Relaxed surfaces of Ca2V3O8 (C2/m)

Miller indices refer to the conventional cell with roughly a = 11.2 Å, b = 6.2 Å, c = 4.9 Å, beta = 111.1°. A slab's termination, or an adsorbate's site, needn't be the most stable one. Unless it was free, the lattice is the bulk crystal's, which may come from another functional.

A (31-1) slab (6 Ca, 24 O and 9 V atoms, net moment 9 μB), relaxed in r2SCAN+U:
39
Lattice="6.6817 0 0 0.7862 7.8374 0 0 0 23.127" pbc="T T F"
O 1.875 0.349 6.336
O 4.712 1.032 6.257
O 1.878 3.017 6.708
V 3.172 1.643 6.77
O 4.316 3.527 7.082
Ca 6.414 2.399 7.231
Ca 6.029 6.944 7.443
V 2.893 4.425 7.493
O 1.424 5.672 7.558
O 3.929 6.102 7.94
V 2.577 7.377 7.938
O 0.173 0.469 8.402
O 3.073 0.892 8.457
O 6.522 3.553 9.265
O 2.648 4.121 9.305
V 0.993 5.003 9.648
O 6.382 6.286 9.674
O 2.19 6.708 10.017
V 0.002 0.007 10.311
Ca 4.245 5.683 10.271
Ca 3.217 2.15 10.363
O 5.271 1.129 10.617
O 1.079 1.561 10.957
V 6.459 2.839 11
O 4.801 3.715 11.335
O 0.926 4.296 11.379
O 4.398 6.936 12.176
O 7.289 7.38 12.23
V 4.888 0.454 12.68
O 3.534 1.726 12.695
O 6.039 2.172 13.066
V 4.553 3.411 13.147
Ca 1.429 0.906 13.199
Ca 1.034 5.446 13.416
O 3.127 4.296 13.559
O 5.57 4.814 13.935
V 4.289 6.198 13.87
O 5.584 7.481 14.295
O 2.742 6.808 14.367

A (31-1) slab with H added as an adsorbate (6 Ca, 1 H, 24 O and 9 V atoms, net moment 10 μB), relaxed in r2SCAN+U with the first 13 atoms held:
40
Lattice="6.6817 0 0 0.7862 7.8374 0 0 0 23.127" pbc="T T F"
O 1.875 0.349 6.336
O 4.712 1.032 6.257
O 1.878 3.017 6.708
V 3.172 1.643 6.77
O 4.316 3.527 7.082
Ca 6.414 2.399 7.231
Ca 6.029 6.944 7.443
V 2.893 4.425 7.493
O 1.424 5.672 7.558
O 3.929 6.102 7.94
V 2.577 7.377 7.938
O 0.173 0.469 8.402
O 3.073 0.892 8.457
O 6.476 3.578 9.288
O 2.625 4.11 9.308
V 0.974 4.992 9.66
O 6.399 6.298 9.674
O 2.216 6.713 10.023
V 0.052 0.02 10.303
Ca 4.268 5.632 10.258
Ca 3.192 2.121 10.356
O 5.258 1.094 10.622
O 1.045 1.594 10.955
V 6.382 2.853 11.046
O 4.713 3.668 11.404
O 0.862 4.321 11.417
O 4.54 6.804 12.193
O 7.34 7.383 12.222
V 4.942 0.438 12.598
O 3.497 1.578 12.634
O 6.013 2.143 13.037
V 4.411 3.258 13.244
Ca 1.373 1.033 13.26
Ca 0.874 5.433 13.431
O 2.566 3.649 14.026
V 4.358 6.334 13.952
O 5.231 4.764 14.129
O 2.701 6.738 14.288
O 5.676 7.509 14.325
H 2.707 3.943 14.935

A (31-1) slab with H added as an adsorbate (6 Ca, 1 H, 24 O and 9 V atoms, net moment 10 μB), relaxed in r2SCAN+U with the first 13 atoms held:
40
Lattice="6.6817 0 0 0.7862 7.8374 0 0 0 23.127" pbc="T T F"
O 1.875 0.349 6.336
O 4.712 1.032 6.257
O 1.878 3.017 6.708
V 3.172 1.643 6.77
O 4.316 3.527 7.082
Ca 6.414 2.399 7.231
Ca 6.029 6.944 7.443
V 2.893 4.425 7.493
O 1.424 5.672 7.558
O 3.929 6.102 7.94
V 2.577 7.377 7.938
O 0.173 0.469 8.402
O 3.073 0.892 8.457
O 6.548 3.564 9.245
O 2.651 4.136 9.309
V 0.993 5.016 9.626
O 6.371 6.3 9.685
O 2.189 6.72 10.002
V 6.665 0.006 10.315
Ca 3.272 2.165 10.328
Ca 4.223 5.751 10.313
O 5.302 1.168 10.63
O 1.141 1.569 10.883
V 6.521 2.83 10.992
O 4.802 3.734 11.279
O 0.909 4.318 11.373
O 4.446 7.13 12.204
O 7.38 7.391 12.237
V 5.024 0.562 12.896
O 3.591 1.933 12.95
O 6.164 2.215 12.951
Ca 1.487 0.985 13.086
V 4.557 3.509 13.061
O 3.142 4.664 13.359
Ca 1.028 5.486 13.37
V 4.309 6.191 13.774
O 5.571 4.758 13.971
O 5.74 7.64 14.398
O 2.683 7.024 14.59
H 2.796 7.325 15.494

A (31-1) slab with H added as an adsorbate (6 Ca, 1 H, 24 O and 9 V atoms, net moment 10 μB), relaxed in r2SCAN+U with the first 13 atoms held:
40
Lattice="6.6817 0 0 0.7862 7.8374 0 0 0 23.127" pbc="T T F"
O 1.875 0.349 6.336
O 4.712 1.032 6.257
O 1.878 3.017 6.708
V 3.172 1.643 6.77
O 4.316 3.527 7.082
Ca 6.414 2.399 7.231
Ca 6.029 6.944 7.443
V 2.893 4.425 7.493
O 1.424 5.672 7.558
O 3.929 6.102 7.94
V 2.577 7.377 7.938
O 0.173 0.469 8.402
O 3.073 0.892 8.457
O 6.575 3.548 9.235
O 2.665 4.149 9.327
V 0.959 5.022 9.67
O 6.358 6.331 9.697
O 2.205 6.714 10.016
Ca 3.237 2.132 10.243
V 0.074 0.053 10.278
Ca 4.182 5.717 10.409
O 5.273 1.105 10.712
O 1.191 1.559 11.007
V 6.465 2.815 10.967
O 4.702 3.614 11.382
O 0.774 4.406 11.424
O 0.75 7.41 12.244
O 4.279 7.661 12.339
V 5.201 0.58 12.712
O 3.282 5.111 12.875
O 5.956 2.151 13.138
Ca 1.543 1.034 13.21
V 4.523 3.748 13.151
Ca 1.045 5.552 13.416
O 3.289 2.47 13.947
V 4.221 6.511 13.86
O 5.47 4.874 14.083
O 5.791 7.46 14.276
H 3.769 1.907 14.574
O 2.832 7.078 14.625

A (31-1) slab with H added as an adsorbate (6 Ca, 1 H, 24 O and 9 V atoms, net moment 10 μB), relaxed in r2SCAN+U with the first 13 atoms held:
40
Lattice="6.6817 0 0 0.7862 7.8374 0 0 0 23.127" pbc="T T F"
O 1.875 0.349 6.336
O 4.712 1.032 6.257
O 1.878 3.017 6.708
V 3.172 1.643 6.77
O 4.316 3.527 7.082
Ca 6.414 2.399 7.231
Ca 6.029 6.944 7.443
V 2.893 4.425 7.493
O 1.424 5.672 7.558
O 3.929 6.102 7.94
V 2.577 7.377 7.938
O 0.173 0.469 8.402
O 3.073 0.892 8.457
O 6.58 3.543 9.232
O 2.666 4.153 9.327
V 0.964 5.021 9.672
O 6.359 6.325 9.696
O 2.201 6.709 10.029
Ca 3.241 2.145 10.238
V 0.065 0.052 10.279
Ca 4.185 5.73 10.409
O 5.265 1.11 10.709
O 1.202 1.552 10.996
V 6.474 2.801 10.958
O 4.721 3.631 11.372
O 0.791 4.396 11.417
O 7.404 7.415 12.262
O 4.29 7.619 12.311
V 5.181 0.597 12.725
O 3.286 5.079 12.897
O 5.999 2.171 13.107
V 4.559 3.747 13.139
Ca 1.539 1.036 13.194
Ca 1.077 5.533 13.393
O 3.353 2.409 13.894
V 4.22 6.513 13.854
O 5.497 4.913 14.057
O 5.715 7.56 14.317
H 3.822 1.833 14.522
O 2.808 7.061 14.593

A (31-1) slab with H added as an adsorbate (6 Ca, 1 H, 24 O and 9 V atoms, net moment 10 μB), relaxed in r2SCAN+U with the first 13 atoms held:
40
Lattice="6.6817 0 0 0.7862 7.8374 0 0 0 23.127" pbc="T T F"
O 1.875 0.349 6.336
O 4.712 1.032 6.257
O 1.878 3.017 6.708
V 3.172 1.643 6.77
O 4.316 3.527 7.082
Ca 6.414 2.399 7.231
Ca 6.029 6.944 7.443
V 2.893 4.425 7.493
O 1.424 5.672 7.558
O 3.929 6.102 7.94
V 2.577 7.377 7.938
O 0.173 0.469 8.402
O 3.073 0.892 8.457
O 6.566 3.514 9.256
O 2.662 4.117 9.302
V 0.992 5.046 9.646
O 6.367 6.291 9.667
O 2.219 6.664 10.02
Ca 4.232 5.686 10.236
V 0.032 0.026 10.315
Ca 3.274 2.178 10.299
O 5.228 1.152 10.863
O 1.2 1.581 10.965
V 6.515 2.793 10.968
O 4.816 3.756 11.384
O 0.86 4.347 11.385
O 4.412 7.065 12.217
O 0.752 7.441 12.326
V 5.125 0.663 12.849
Ca 1.511 1.041 13.138
O 3.595 2.006 13.093
O 6.179 2.239 13.101
V 4.551 3.524 13.144
Ca 1.013 5.484 13.314
O 3.178 4.791 13.405
V 4.345 6.245 13.713
O 5.568 4.847 14.012
O 5.638 7.607 14.321
O 2.854 7.101 14.657
H 3.168 7.51 15.471

A (31-1) slab with H added as an adsorbate (6 Ca, 1 H, 24 O and 9 V atoms, net moment 10 μB), relaxed in r2SCAN+U with the first 13 atoms held:
40
Lattice="6.6817 0 0 0.7862 7.8374 0 0 0 23.127" pbc="T T F"
O 1.875 0.349 6.336
O 4.712 1.032 6.257
O 1.878 3.017 6.708
V 3.172 1.643 6.77
O 4.316 3.527 7.082
Ca 6.414 2.399 7.231
Ca 6.029 6.944 7.443
V 2.893 4.425 7.493
O 1.424 5.672 7.558
O 3.929 6.102 7.94
V 2.577 7.377 7.938
O 0.173 0.469 8.402
O 3.073 0.892 8.457
O 6.543 3.509 9.27
O 2.722 4.118 9.315
V 1.019 5.022 9.606
O 6.338 6.375 9.683
O 2.229 6.733 10.029
Ca 4.254 5.661 10.225
Ca 3.266 2.158 10.296
V 0.786 7.795 10.282
O 5.243 1.095 10.856
O 1.149 1.557 10.937
V 6.534 2.84 10.987
O 4.8 3.704 11.39
O 0.85 4.321 11.418
O 4.385 7.013 12.217
O 0.744 7.384 12.295
V 5.127 0.609 12.837
Ca 1.506 0.983 13.101
O 3.591 1.943 13.087
O 6.171 2.173 13.121
V 4.54 3.464 13.153
Ca 1.007 5.455 13.348
O 3.167 4.723 13.429
V 4.331 6.187 13.709
O 5.559 4.79 14.011
O 5.646 7.539 14.306
O 2.819 7.04 14.634
H 3.091 7.434 15.467

A (31-1) slab with H added as an adsorbate (6 Ca, 1 H, 24 O and 9 V atoms, net moment 10 μB), relaxed in r2SCAN+U with the first 13 atoms held:
40
Lattice="6.6817 0 0 0.7862 7.8374 0 0 0 23.127" pbc="T T F"
O 1.875 0.349 6.336
O 4.712 1.032 6.257
O 1.878 3.017 6.708
V 3.172 1.643 6.77
O 4.316 3.527 7.082
Ca 6.414 2.399 7.231
Ca 6.029 6.944 7.443
V 2.893 4.425 7.493
O 1.424 5.672 7.558
O 3.929 6.102 7.94
V 2.577 7.377 7.938
O 0.173 0.469 8.402
O 3.073 0.892 8.457
O 6.606 3.543 9.219
O 2.657 4.158 9.315
V 0.979 5.019 9.607
O 6.36 6.299 9.7
O 2.188 6.721 10
Ca 3.275 2.187 10.28
V 0.8 7.834 10.298
Ca 4.178 5.747 10.441
O 5.301 1.163 10.634
O 1.166 1.545 10.906
V 6.561 2.827 10.992
O 4.853 3.686 11.223
O 0.872 4.346 11.366
O 7.353 7.387 12.244
O 4.32 7.306 12.267
V 5.05 0.631 12.64
O 6.196 2.299 12.945
O 3.226 4.892 12.863
V 4.563 3.53 13.03
Ca 1.545 0.915 13.132
O 3.559 2.081 13.155
Ca 1.018 5.477 13.37
V 4.152 6.26 13.804
O 5.431 4.812 14.031
O 5.71 7.469 14.444
O 2.767 6.895 14.557
H 4.788 0.081 15.28

A (31-1) slab (6 Ca, 24 O and 9 V atoms, net moment 9 μB), relaxed in r2SCAN+U with the first 13 atoms held:
39
Lattice="6.6817 0 0 0.7862 7.8374 0 0 0 23.127" pbc="T T F"
O 1.875 0.349 6.336
O 4.712 1.032 6.257
O 1.878 3.017 6.708
V 3.172 1.643 6.77
O 4.316 3.527 7.082
Ca 6.414 2.399 7.231
Ca 6.029 6.944 7.443
V 2.893 4.425 7.493
O 1.424 5.672 7.558
O 3.929 6.102 7.94
V 2.577 7.377 7.938
O 0.173 0.469 8.402
O 3.073 0.892 8.457
O 6.616 3.54 9.21
O 2.663 4.151 9.309
V 0.996 5.03 9.604
O 6.362 6.296 9.697
O 2.173 6.717 10.005
V 6.669 0.006 10.311
Ca 3.285 2.175 10.307
Ca 4.182 5.763 10.396
O 5.307 1.171 10.652
O 1.167 1.549 10.888
V 6.568 2.827 10.954
O 4.883 3.718 11.189
O 0.905 4.325 11.354
O 4.366 7.343 12.159
O 7.362 7.431 12.249
V 5.035 0.652 12.85
O 3.266 4.927 12.819
O 6.186 2.262 12.949
O 3.599 2.093 13
V 4.615 3.6 12.984
Ca 1.541 0.966 13.111
Ca 1.073 5.521 13.313
V 4.196 6.345 13.707
O 5.495 4.866 13.947
O 5.673 7.635 14.301
O 2.806 6.934 14.47
